Relaxed structures: F-43m BN(100) on P21 HfZrO4(001) [ferroelectric hafnia (100)]

4 cells of BN(100) on 1 of HfZrO4(001), with [01-1] along [100]; the film is strained by −0.9% and −1.3% in the plane and +0.5% along its normal. The learned potential PET-MAD placed the film on the substrate, for up to three pairs of terminations. DFT then relaxed up to 6 Å on each side of the interface, with the rest of the substrate held and the rest of the film rigid, and the same atoms of each slab alone.

The interface (32 B, 8 Hf, 32 N, 32 O and 8 Zr atoms), relaxed in r2SCAN+rVV10:
112
Lattice="5.0394 0 0 0 5.0603 0 0 0 50.4" pbc="T T F"
O 0.007 1.216 7.538
O 2.485 3.902 7.728
Hf 1.207 2.496 8.467
Hf 3.809 0.032 8.65
O 2.71 1.572 9.334
O 0.101 3.769 9.575
O 0.096 1.246 10.121
O 2.776 4.206 10.463
Zr 3.832 2.51 11.078
Zr 1.189 0.005 11.369
O 2.172 1.769 11.959
O 4.861 3.786 12.393
O 4.843 1.26 12.697
O 2.172 4.335 13.175
Hf 1.163 2.516 13.697
Hf 3.87 5.046 14.033
O 2.861 1.805 14.555
O 0.201 3.782 15.08
O 0.192 1.254 15.25
O 2.894 4.362 15.793
Zr 3.859 2.51 16.323
Zr 1.175 5.04 16.654
O 2.14 1.832 17.184
O 4.842 3.784 17.727
O 4.833 1.252 17.897
O 2.173 4.335 18.422
Hf 1.164 2.516 18.944
Hf 3.871 5.046 19.28
O 2.862 1.805 19.802
O 0.202 3.782 20.327
O 0.193 1.254 20.497
O 2.895 4.362 21.04
Zr 3.86 2.51 21.57
Zr 1.176 5.04 21.9
O 2.141 1.832 22.431
O 4.843 3.786 22.993
O 4.8 1.272 23.098
O 2.151 4.362 23.678
Hf 1.153 2.488 24.18
Hf 3.898 5.049 24.513
O 2.853 1.881 25.161
O 0.303 1.154 25.62
O 0.149 3.658 25.642
O 2.956 4.509 26.212
Zr 3.725 2.592 26.904
Zr 1.131 4.953 27.051
N 4.954 1.113 28.346
O 2.447 1.03 28.426
N 2.452 3.504 28.372
O 4.982 3.653 28.424
B 2.408 2.312 29.278
B 4.999 2.289 29.284
B 2.486 4.793 29.264
B 4.921 4.919 29.283
N 1.182 2.313 30.204
N 3.707 2.314 30.185
N 1.185 4.849 30.175
N 3.702 4.848 30.194
B 1.188 1.046 31.093
B 3.703 1.058 31.095
B 1.183 3.585 31.089
B 3.71 3.574 31.092
N 4.966 1.046 32.001
N 2.445 1.05 32.001
N 2.446 3.581 31.998
N 4.967 3.58 32.001
B 2.443 2.314 32.904
B 4.963 2.314 32.904
B 2.443 4.845 32.904
B 4.963 4.845 32.904
N 1.183 2.314 33.811
N 3.703 2.314 33.811
N 1.183 4.845 33.811
N 3.703 4.845 33.811
B 1.183 1.049 34.719
B 3.703 1.049 34.719
B 1.183 3.579 34.719
B 3.703 3.579 34.719
N 2.443 1.049 35.627
N 4.963 1.049 35.627
N 2.443 3.579 35.627
N 4.963 3.579 35.627
B 2.443 2.314 36.534
B 4.963 2.314 36.534
B 2.443 4.845 36.534
B 4.963 4.845 36.534
N 1.183 2.314 37.442
N 3.703 2.314 37.442
N 1.183 4.845 37.442
N 3.703 4.845 37.442
B 1.183 1.049 38.35
B 3.703 1.049 38.35
B 1.183 3.579 38.35
B 3.703 3.579 38.35
N 2.443 1.049 39.263
N 4.962 1.049 39.255
N 2.443 3.579 39.255
N 4.962 3.579 39.263
B 2.443 2.334 40.148
B 4.963 2.296 40.148
B 2.443 4.826 40.148
B 4.963 4.864 40.148
N 1.182 2.314 41.078
N 3.703 2.314 41.078
N 1.183 4.844 41.078
N 3.702 4.844 41.078
B 1.454 1.049 41.91
B 3.427 1.05 41.91
B 0.907 3.58 41.91
B 3.974 3.579 41.91
N 2.441 1.052 42.871
N 4.961 3.582 42.871

The strained slab of F-43m BN(100) alone (32 B and 32 N atoms), relaxed in r2SCAN+rVV10:
64
Lattice="5.0394 0 0 0 5.0603 0 0 0 28" pbc="T T F"
N 4.973 1.062 6.769
N 2.454 3.592 6.769
B 4.973 0.073 7.698
B 4.973 2.051 7.698
B 2.454 2.604 7.698
B 2.454 4.582 7.697
N 1.194 2.327 8.549
N 3.713 2.327 8.549
N 1.194 4.857 8.549
N 3.713 4.857 8.549
B 1.209 1.062 9.466
B 3.698 1.062 9.466
B 1.179 3.592 9.466
B 3.729 3.592 9.467
N 2.453 1.062 10.374
N 4.973 1.062 10.37
N 2.454 3.592 10.37
N 4.974 3.592 10.374
B 2.454 2.327 11.277
B 4.973 2.327 11.277
B 2.454 4.857 11.277
B 4.973 4.857 11.277
N 1.194 2.327 12.185
N 3.713 2.327 12.185
N 1.194 4.857 12.185
N 3.713 4.857 12.185
B 1.194 1.062 13.092
B 3.713 1.062 13.092
B 1.194 3.592 13.092
B 3.713 3.592 13.092
N 2.454 1.062 14
N 4.973 1.062 14
N 2.454 3.592 14
N 4.973 3.592 14
B 2.454 2.327 14.908
B 4.973 2.327 14.908
B 2.454 4.857 14.908
B 4.973 4.857 14.908
N 1.194 2.327 15.815
N 3.713 2.327 15.815
N 1.194 4.857 15.815
N 3.713 4.857 15.815
B 1.194 1.062 16.723
B 3.713 1.062 16.723
B 1.194 3.592 16.723
B 3.713 3.592 16.723
N 2.453 1.062 17.636
N 4.973 1.062 17.628
N 2.453 3.592 17.628
N 4.973 3.592 17.636
B 2.454 2.346 18.522
B 4.973 2.308 18.521
B 2.453 4.838 18.521
B 4.973 4.876 18.522
N 1.192 2.326 19.451
N 3.713 2.327 19.451
N 1.193 4.857 19.451
N 3.712 4.856 19.451
B 1.465 1.061 20.283
B 3.437 1.063 20.284
B 0.918 3.593 20.284
B 3.984 3.591 20.283
N 2.452 1.064 21.244
N 4.971 3.594 21.244

The interface (32 B, 8 Hf, 32 N, 32 O and 8 Zr atoms), relaxed in r2SCAN+rVV10:
112
Lattice="5.0394 0 0 0 5.0603 0 0 0 50.4" pbc="T T F"
O 5.006 1.251 7.54
O 2.551 3.938 7.715
Zr 3.819 2.526 8.498
Zr 1.22 0.051 8.648
O 2.286 1.614 9.351
O 4.958 3.786 9.621
O 4.916 1.265 10.145
O 2.312 4.186 10.469
Hf 1.201 2.529 11.076
Hf 3.86 0.02 11.393
O 2.828 1.747 11.969
O 0.189 3.791 12.379
O 0.182 1.266 12.695
O 2.894 4.362 13.182
Zr 3.859 2.51 13.712
Zr 1.175 5.04 14.043
O 2.14 1.832 14.573
O 4.842 3.784 15.116
O 4.833 1.252 15.286
O 2.173 4.335 15.811
Hf 1.164 2.516 16.333
Hf 3.871 5.046 16.669
O 2.862 1.805 17.191
O 0.202 3.782 17.716
O 0.193 1.254 17.886
O 2.895 4.362 18.429
Zr 3.86 2.51 18.959
Zr 1.176 5.04 19.289
O 2.141 1.832 19.82
O 4.843 3.784 20.363
O 4.834 1.252 20.532
O 2.174 4.335 21.058
Hf 1.165 2.516 21.58
Hf 3.872 5.046 21.915
O 2.863 1.805 22.437
O 0.204 3.782 22.988
O 0.227 1.273 23.09
O 2.914 4.382 23.682
Zr 3.871 2.481 24.191
Zr 1.149 5.048 24.522
O 2.155 1.913 25.19
O 4.707 1.136 25.63
O 4.899 3.646 25.699
O 2.116 4.516 26.212
Hf 1.317 2.617 26.924
Hf 3.922 4.948 27.066
N 0.124 1.131 28.333
O 2.631 1.038 28.414
N 2.627 3.512 28.364
O 0.094 3.674 28.416
B 0.079 2.296 29.281
B 2.674 2.323 29.27
B 2.593 4.801 29.259
B 0.16 4.94 29.274
N 1.373 2.326 30.177
N 3.898 2.324 30.197
N 1.378 4.86 30.185
N 3.896 4.862 30.169
B 1.377 1.069 31.089
B 3.894 1.058 31.091
B 1.373 3.586 31.086
B 3.9 3.597 31.085
N 0.117 1.059 31.997
N 2.634 1.063 31.994
N 0.117 3.593 31.994
N 2.636 3.595 31.991
B 0.116 2.328 32.9
B 2.636 2.328 32.9
B 0.116 4.858 32.9
B 2.636 4.858 32.9
N 1.376 2.328 33.808
N 3.896 2.328 33.808
N 1.376 4.858 33.808
N 3.896 4.858 33.808
B 1.376 1.062 34.716
B 3.896 1.062 34.716
B 1.376 3.592 34.716
B 3.896 3.592 34.716
N 0.116 1.062 35.623
N 2.636 1.062 35.623
N 0.116 3.592 35.623
N 2.636 3.592 35.623
B 0.116 2.328 36.531
B 2.636 2.328 36.531
B 0.116 4.858 36.531
B 2.636 4.858 36.531
N 1.376 2.328 37.438
N 3.896 2.328 37.438
N 1.376 4.858 37.438
N 3.896 4.858 37.438
B 1.376 1.062 38.346
B 3.896 1.062 38.346
B 1.376 3.592 38.346
B 3.896 3.592 38.346
N 0.116 1.062 39.252
N 2.635 1.062 39.259
N 0.115 3.592 39.259
N 2.635 3.592 39.252
B 0.116 2.309 40.145
B 2.636 2.347 40.145
B 2.636 4.839 40.145
B 0.116 4.877 40.145
N 1.375 2.327 41.074
N 3.895 2.327 41.074
N 1.375 4.857 41.074
N 3.894 4.857 41.074
B 1.647 1.062 41.906
B 3.62 1.063 41.907
B 1.1 3.593 41.907
B 4.167 3.592 41.906
N 2.634 1.065 42.867
N 0.114 3.595 42.867

The strained slab of F-43m BN(100) alone (32 B and 32 N atoms), relaxed in r2SCAN+rVV10:
64
Lattice="5.0394 0 0 0 5.0603 0 0 0 26.88" pbc="T T F"
B 3.104 2.469 6.667
B 0.585 4.999 6.667
N 1.848 2.469 7.08
N 4.361 2.469 7.08
N 1.841 4.999 7.08
N 4.367 4.999 7.08
B 1.845 1.204 7.989
B 4.364 1.204 7.989
B 1.845 3.734 7.989
B 4.365 3.734 7.989
N 0.585 1.215 8.906
N 3.105 1.192 8.907
N 0.585 3.722 8.907
N 3.105 3.745 8.906
B 0.585 2.468 9.813
B 3.104 2.469 9.811
B 0.585 4.999 9.811
B 3.104 4.998 9.813
N 1.844 2.469 10.718
N 4.364 2.469 10.718
N 1.844 4.999 10.718
N 4.364 4.999 10.718
B 1.844 1.204 11.625
B 4.364 1.204 11.625
B 1.844 3.734 11.625
B 4.364 3.734 11.625
N 0.584 1.204 12.533
N 3.104 1.204 12.533
N 0.584 3.734 12.533
N 3.104 3.734 12.533
B 0.584 2.469 13.441
B 3.104 2.469 13.441
B 0.584 4.999 13.441
B 3.104 4.999 13.441
N 1.844 2.469 14.348
N 4.364 2.469 14.348
N 1.844 4.999 14.348
N 4.364 4.999 14.348
B 1.844 1.204 15.256
B 4.364 1.204 15.256
B 1.844 3.734 15.256
B 4.364 3.734 15.256
N 0.584 1.204 16.164
N 3.104 1.204 16.164
N 0.584 3.734 16.164
N 3.104 3.734 16.164
B 0.585 2.469 17.058
B 3.105 2.469 17.057
B 0.585 4.999 17.057
B 3.104 4.999 17.058
N 1.855 2.468 17.969
N 4.352 2.468 17.969
N 1.833 4.998 17.969
N 4.375 4.998 17.969
B 1.845 1.204 18.88
B 4.362 1.204 18.88
B 1.843 3.734 18.88
B 4.364 3.734 18.88
N 0.582 1.206 19.794
N 3.102 1.203 19.792
N 0.582 3.733 19.792
N 3.102 3.736 19.794
B 0.581 2.47 20.183
B 3.1 5 20.183
